Relaxed surfaces of MgCa3P2N8Li6 (P1)

Miller indices refer to the conventional cell with roughly a = 5.9 Å, b = 6.7 Å, c = 5.5 Å, alpha = 88.9°, beta = 88.7°, gamma = 90.4°. A slab's termination, or an adsorbate's site, needn't be the most stable one. Unless it was free, the lattice is the bulk crystal's, which may come from another functional.

A (10-1) slab (9 Ca, 18 Li, 3 Mg, 24 N and 6 P atoms), relaxed in r2SCAN with the first 22 atoms held:
60
Lattice="6.697 0 0 -0.0445 8.0616 0 0 0 27.0682" pbc="T T F"
Li 6.401 5.542 11.329
Li 2.855 7.645 11.625
Li 3.386 2.003 11.925
N 4.84 0.191 12.025
Li 0.077 7.742 12.04
N 1.581 1.006 12.234
N 3.402 6.127 13.037
N 6.122 6.181 13.211
P 4.731 7.114 13.233
Ca 1.435 4.795 13.419
Li 5.316 1.329 13.473
P 1.447 1.841 13.669
N 0.061 2.781 13.726
Ca 4.825 4.208 13.822
Li 2.34 7.649 13.789
N 2.827 2.813 13.86
N 4.593 7.936 14.715
N 1.408 0.794 14.991
Mg 3.384 1.375 15.312
Li 6.44 1.757 15.444
Ca 6.63 6.907 15.409
Li 2.894 3.86 15.739
Li 2.998 3.351 7.617
Li 0.001 3.337 7.951
N 4.783 4.082 8.165
Li 3.354 5.489 8.23
Li 6.209 5.462 8.24
N 1.487 4.713 8.317
N 3.376 1.965 9.129
N 6.134 1.955 9.216
Ca 1.461 0.548 9.294
P 4.741 2.904 9.313
Li 2.127 3.399 9.683
P 1.406 5.696 9.656
N 0.083 6.674 9.691
Ca 4.818 8.03 9.67
N 2.804 6.639 9.76
N 4.636 3.596 10.841
N 1.409 4.671 11
Mg 3.439 5.192 11.16
Ca 0.003 2.649 11.338
Li 3.432 6.3 15.903
Li 0.178 3.937 16.15
N 4.904 4.399 16.154
N 1.586 5.315 16.225
N 3.495 2.272 17.18
P 4.796 3.304 17.364
Ca 1.496 0.947 17.458
N 6.205 2.386 17.504
Li 5.355 5.6 17.635
P 1.509 6.061 17.673
N 0.122 7.05 17.805
Ca 4.839 0.374 17.921
N 2.904 7.025 17.887
Li 2.673 3.607 18.365
N 4.576 4.161 18.811
N 1.452 5.05 19.035
Mg 3.377 5.694 19.412
Ca 6.544 3.472 19.574
Li 0.321 6.557 19.684

A (10-1) slab (18 Ca, 36 Li, 6 Mg, 48 N and 12 P atoms), relaxed in r2SCAN with the first 46 atoms held:
120
Lattice="6.697 0 0 -0.0889 16.1231 0 0 0 27.3982" pbc="T T F"
Mg 3.351 0.884 11.528
Mg 3.306 8.945 11.528
Ca 6.597 6.416 11.625
Ca 6.553 14.477 11.625
Li 6.407 1.266 11.659
Li 6.362 9.327 11.659
Li 2.86 3.368 11.955
Li 2.816 11.43 11.955
Li 3.348 5.788 12.255
Li 3.303 13.85 12.255
Li 0.082 3.466 12.37
N 4.801 3.976 12.355
Li 0.038 11.527 12.37
N 4.756 12.038 12.355
N 1.542 4.792 12.564
N 1.498 12.853 12.564
N 3.407 1.85 13.367
N 3.363 9.912 13.367
N 6.128 1.904 13.541
N 6.083 9.966 13.541
P 4.736 2.838 13.563
P 4.692 10.899 13.563
Ca 1.441 0.519 13.749
Ca 1.397 8.58 13.749
Li 5.277 5.115 13.803
Li 5.233 13.176 13.803
P 1.409 5.626 13.999
P 1.364 13.688 13.999
Li 2.346 3.373 14.119
N 0.022 6.566 14.056
Li 2.301 11.434 14.119
N -0.022 14.628 14.056
N 2.788 6.598 14.19
Ca 4.786 7.993 14.152
N 2.744 14.66 14.19
Ca 4.742 16.054 14.152
N 4.599 3.66 15.045
N 4.555 11.721 15.045
N 1.369 4.579 15.321
N 1.324 12.641 15.321
Mg 3.345 5.16 15.642
Mg 3.301 13.222 15.642
Ca 6.636 2.63 15.739
Ca 6.592 10.692 15.739
Li 6.401 5.542 15.774
Li 6.357 13.604 15.774
Ca 6.475 9.504 7.497
Li 4.927 5.261 7.66
Li 3.011 7.227 7.719
Li 2.934 15.128 7.86
N 4.956 7.849 8.182
Li -0.071 15.142 8.241
Li 3.245 9.433 8.319
Li 0.191 7.082 8.412
N 1.58 8.475 8.43
N 4.708 15.871 8.373
Li 6.198 1.112 8.534
N 1.503 0.423 8.596
Li 3.379 1.137 8.559
N 3.423 5.715 8.971
N 6.074 5.659 9.36
P 4.722 6.652 9.4
N 3.271 13.749 9.368
Ca 1.472 4.23 9.542
N 6.043 13.76 9.505
Ca 1.37 12.464 9.648
P 4.628 14.753 9.562
Li 5.172 8.952 9.744
N -0.024 10.284 9.72
P 1.375 9.386 9.84
P 1.401 1.371 9.935
N 0.088 2.388 9.953
Li 2.366 7.117 9.976
N 2.752 10.346 10.015
Ca 4.713 11.929 9.977
Li 2.113 15.241 10.005
N 2.804 2.352 10.073
Ca 4.838 3.592 10.087
N 4.519 7.438 10.859
N 4.48 15.418 11.097
N 1.311 8.363 11.157
N 1.373 0.38 11.289
Li 2.865 7.672 16.246
Li 3.478 1.921 16.3
Li 3.353 10.151 16.277
Li 2.782 15.699 16.291
N 1.595 1.117 16.416
N 1.564 9.162 16.448
N 4.904 0.108 16.516
N 4.908 8.103 16.492
Li 0.119 15.777 16.498
Li 0.205 7.724 16.566
N 3.486 5.995 17.52
N 3.418 14.06 17.523
P 4.795 7.009 17.707
N 6.128 14.155 17.724
P 4.743 15.089 17.717
Ca 1.472 4.632 17.811
Ca 1.379 12.794 17.812
N 6.195 6.102 17.857
P 1.486 1.722 17.969
Li 5.407 9.332 17.988
P 1.428 9.83 17.976
Li 5.627 1.179 18.116
N 0.138 2.734 18.076
Ca 4.843 4.017 18.146
N 0.069 10.786 18.078
N 2.907 2.713 18.223
N 2.853 10.797 18.227
Ca 4.802 12.212 18.239
Li 2.742 7.167 18.841
Li 2.706 15.133 18.985
N 1.523 0.531 19.099
N 4.572 7.878 19.159
N 1.475 8.644 19.166
N 4.596 15.876 19.179
Li 6.552 15.501 19.375
Mg 3.37 1.216 19.518
Mg 3.296 9.368 19.563
Ca 6.577 7.294 19.867

A (110) slab (9 Ca, 18 Li, 3 Mg, 24 N and 6 P atoms), relaxed in r2SCAN with the first 22 atoms held:
60
Lattice="5.591 0 0 -0.1793 8.9419 0 0 0 28.6419" pbc="T T F"
Li 0.684 2.503 11.953
Li 3.275 1.395 12.245
Li 0.282 6.606 12.612
N 1.187 0.263 12.819
Ca 2.338 4.748 13.104
N 3.918 6.629 13.138
Li 4.704 8.535 13.106
Li 4.689 3.083 13.401
N 1.169 2.792 13.874
P 0.654 1.224 14.115
N 4.586 1.154 14.151
Ca 2.23 7.878 14.38
N 0.612 6.036 14.474
P 4.522 6.08 14.602
N 4.014 4.485 14.888
Mg 0.469 4.129 15.304
Ca 3.056 2.321 15.469
N 1.279 0.652 15.561
Li 4.777 8.86 15.736
N 4.032 7.03 15.879
Li 0.551 6.434 16.396
Li 3.142 5.326 16.689
Li 2.396 6.519 8.216
Li 0.391 3.167 8.338
Li 4.667 4.826 8.27
N 1.052 5.143 8.442
N 4.067 2.736 8.702
Ca 2.498 0.913 8.79
Li 4.857 8.097 8.987
N 1.194 7.759 9.354
P 0.553 6.182 9.617
N 4.462 6.245 9.601
Ca 2.451 3.995 9.928
N 0.807 2.083 9.978
P 4.699 2.157 10.11
N 4.197 0.534 10.371
Mg 0.629 0.177 10.872
N 1.16 5.699 11.111
Ca 2.999 7.344 11.055
Li 4.922 4.898 11.263
N 4.232 3.06 11.429
Li 0.399 1.67 17.051
N 1.017 4.112 17.282
N 4.029 1.554 17.54
Ca 2.221 8.714 17.554
Li 4.694 3.469 17.688
Li 4.5 6.973 17.774
N 1.08 6.708 18.229
P 0.519 5.144 18.554
N 4.447 5.139 18.588
N 0.711 0.902 18.889
P 4.646 1.089 19.033
Ca 2.213 2.829 19.091
N 3.861 8.389 19.382
Mg 0.228 7.965 19.558
Ca 2.891 6.184 19.836
N 1.154 4.679 19.983
N 4.124 2.047 20.212
Li 5.075 3.709 20.376
Li 3.332 0.529 20.885

A (01-1) slab (9 Ca, 18 Li, 3 Mg, 24 N and 6 P atoms), relaxed in r2SCAN with the first 26 atoms held:
60
Lattice="5.9343 0 0 -0.1187 8.7529 0 0 0 28.8681" pbc="T T F"
Li 1.369 6.938 11.787
N 4.574 0.041 12.005
Li 5.706 3.216 12.674
Li 5.12 5.712 12.659
N 1.009 5.182 12.769
Li 3.446 7.296 12.805
Ca 2.656 1.169 13.257
N 3.78 3.319 13.671
N 1.681 7.666 13.685
Li 1.723 3.773 14.111
P 0.992 6.193 14.088
Ca 5.569 8.749 14.191
N 0.274 2.41 14.53
N 5.306 6.406 14.558
Mg 3.81 5.052 14.888
P 4.611 2.599 14.965
N 3.893 1.143 15.38
N 1.838 5.516 15.355
Li 0.219 4.372 15.636
Ca 2.678 7.822 15.905
Li 1.362 1.784 16.063
N 4.449 3.64 16.282
Li 5.114 0.559 16.935
N 1.003 0.028 17.045
Li 5.58 6.816 16.951
Li 3.44 2.142 17.082
Li 1.726 3.276 7.656
N 0.909 1.746 8.431
Li 5.018 2.279 8.444
Li 5.643 8.704 8.639
Ca 2.391 6.514 9.212
Li 2.118 0.561 9.343
N 1.689 4.199 9.383
N 3.795 8.501 9.399
P 1.024 2.679 9.795
Ca 5.634 5.154 10.063
N 0.275 7.528 10.202
N 5.389 2.9 10.362
Mg 3.973 1.49 10.687
P 4.585 7.775 10.676
N 1.977 1.959 10.96
N 3.846 6.322 11.071
Li 0.524 0.589 11.291
Ca 2.799 4.195 11.619
Ca 2.419 4.893 17.667
N 3.77 6.884 17.902
N 1.705 2.507 17.976
P 1.007 1.027 18.389
Ca 5.587 3.555 18.377
N 0.264 5.774 18.486
Li 1.421 7.382 18.604
N 5.282 1.25 18.861
P 4.715 6.109 19.12
Mg 3.745 8.468 19.266
N 1.916 0.405 19.621
N 3.904 4.677 19.579
Ca 3.046 2.526 19.901
N 4.757 7.12 20.41
Li 0.142 8.545 20.501
Li 3.771 5.746 21.194

A (001) slab (6 Ca, 12 Li, 2 Mg, 16 N and 4 P atoms), relaxed in r2SCAN with the first 18 atoms held:
40
Lattice="5.9343 0 0 0.0064 6.6969 0 0 0 25.5014" pbc="T T F"
Mg 3.942 3.391 10.548
N 4.581 1.414 10.719
Li 0.351 2.39 10.689
P 1.123 4.78 10.66
N 1.97 3.45 11.203
N 5.438 4.644 11.158
N 1.813 6.17 11.291
Ca 2.663 1.483 12.402
Ca 5.7 6.681 12.372
Ca 2.81 4.873 13.099
Li 5.712 3.431 13.261
N 3.9 0.108 14.019
N 3.787 2.873 14.094
N 0.28 1.625 14.175
P 4.618 1.493 14.63
N 1.015 4.883 14.59
Li 1.729 2.942 14.722
Li 5.126 5.361 14.843
Ca 3.113 4.868 7.709
Li 5.837 3.432 8.301
Li 5.89 6.25 8.353
N 3.967 0.07 8.472
N 3.951 2.877 8.531
N 0.364 1.523 8.753
P 4.663 1.444 9.018
Li 1.971 2.693 8.973
N 1.228 4.817 8.986
Li 1.877 0.2 9.347
Li 3.936 6.208 10.377
Li 1.306 0.163 14.928
Li 3.373 6.433 15.899
Mg 3.768 3.492 16.138
P 1.011 4.797 16.242
N 4.398 1.427 16.366
Li 0.096 2.568 16.379
N 1.819 3.445 16.748
N 5.315 4.659 16.674
N 1.601 6.24 16.895
Ca 2.454 1.512 17.717
Ca 5.464 6.483 17.863
